Relaxed structures from a DFT study of the reaction HF* → F* + H* on Si-terminated tetragonal MoSi2(112) precovered with 14.5 F per nm²

They can include metastable forms and reference structures, such as a clean host or a free molecule. Learned potentials proposed many of the starting structures, and made any amorphous part.

A slab (F18Mo24Si60), relaxed in rev-vdW-DF2 with the first 48 atoms held:
102
Lattice="12.8556 0 0 -3.222 9.6417 0 0 0 25" pbc="T T F"
Si 3.178 3.18 6
Si 9.606 3.18 6
Si -0.039 6.394 6
Si 6.389 6.394 6
Si 3.172 9.608 6
Si 9.6 9.608 6
Si 5.609 2.397 6.673
Si 12.036 2.397 6.673
Si 2.392 5.611 6.673
Si 8.82 5.611 6.673
Si -0.825 8.825 6.673
Si 5.603 8.825 6.673
Mo 1.581 1.583 7.321
Mo 8.009 1.583 7.321
Mo 4.793 4.797 7.321
Mo 11.22 4.797 7.321
Mo 1.576 8.011 7.321
Mo 8.004 8.011 7.321
Si 3.982 0.769 7.968
Si 10.41 0.769 7.968
Si 0.765 3.983 7.968
Si 7.193 3.983 7.968
Si 3.977 7.197 7.968
Si 10.404 7.197 7.968
Si 3.196 3.199 8.641
Si 9.624 3.199 8.641
Si -0.02 6.413 8.641
Si 6.407 6.413 8.641
Si 3.191 9.627 8.641
Si 9.619 9.627 8.641
Mo 5.597 2.385 9.289
Mo 12.024 2.385 9.289
Mo 2.38 5.599 9.289
Mo 8.808 5.599 9.289
Mo -0.836 8.813 9.289
Mo 5.591 8.813 9.289
Si 1.57 1.571 9.937
Si 7.997 1.571 9.937
Si 4.781 4.785 9.937
Si 11.209 4.785 9.937
Si 1.564 7.999 9.937
Si 7.992 7.999 9.937
Si 4 0.787 10.609
Si 10.428 0.787 10.609
Si 0.784 4.001 10.609
Si 7.212 4.001 10.609
Si 3.995 7.215 10.609
Si 10.423 7.215 10.609
Mo 3.182 3.181 11.231
Mo 9.598 3.17 11.225
Mo -0.038 6.408 11.235
Mo 3.175 9.614 11.205
Mo 9.597 9.606 11.244
Mo 6.4 6.385 11.303
Si 5.568 2.357 11.885
Si 2.33 5.609 11.918
Si 5.578 8.779 11.901
Si 11.975 2.374 12.034
Si 8.826 5.52 12.038
Si -0.868 8.789 12.04
Si 7.989 1.558 12.432
Si 1.6 1.61 12.482
Si 4.72 4.733 12.49
Si -1.592 4.836 12.492
Si 8.029 7.994 12.453
Si 1.631 8.093 12.516
Mo 3.978 7.203 13.119
Mo 4.046 0.836 13.16
Mo 10.379 0.773 13.235
Mo 7.187 3.939 13.226
Mo 0.829 4.061 13.178
Mo 10.431 7.242 13.276
Si 5.978 6.09 13.919
Si 2.828 2.839 14.141
Si 2.927 9.351 14.262
Si -0.423 5.971 14.35
Si 8.797 9.002 14.439
Si 5.683 2.344 14.488
Si 8.799 2.429 14.52
Si 2.374 5.794 14.534
Si 5.35 9.065 14.459
F -0.068 2.968 14.998
F 0.919 6.962 15.036
F 0.006 9.483 15.013
Si 11.375 2.092 15.075
F 9.439 6.066 15.078
Si -1.453 8.676 15.097
Si 8.071 5.131 15.175
F 0.898 0.466 15.296
F 10.364 3.474 15.306
F 6.994 6.53 15.446
F 2.7 2.681 15.747
F -0.857 5.449 15.816
F 2.545 9.054 15.816
F 8.402 1.992 16.023
F 8.563 8.539 15.964
F 5.511 8.776 16.034
F 5.543 2.405 16.087
F 2.722 5.469 16.067
F 11.451 1.605 16.584
F -1.391 8.134 16.587
F 8.12 4.667 16.689
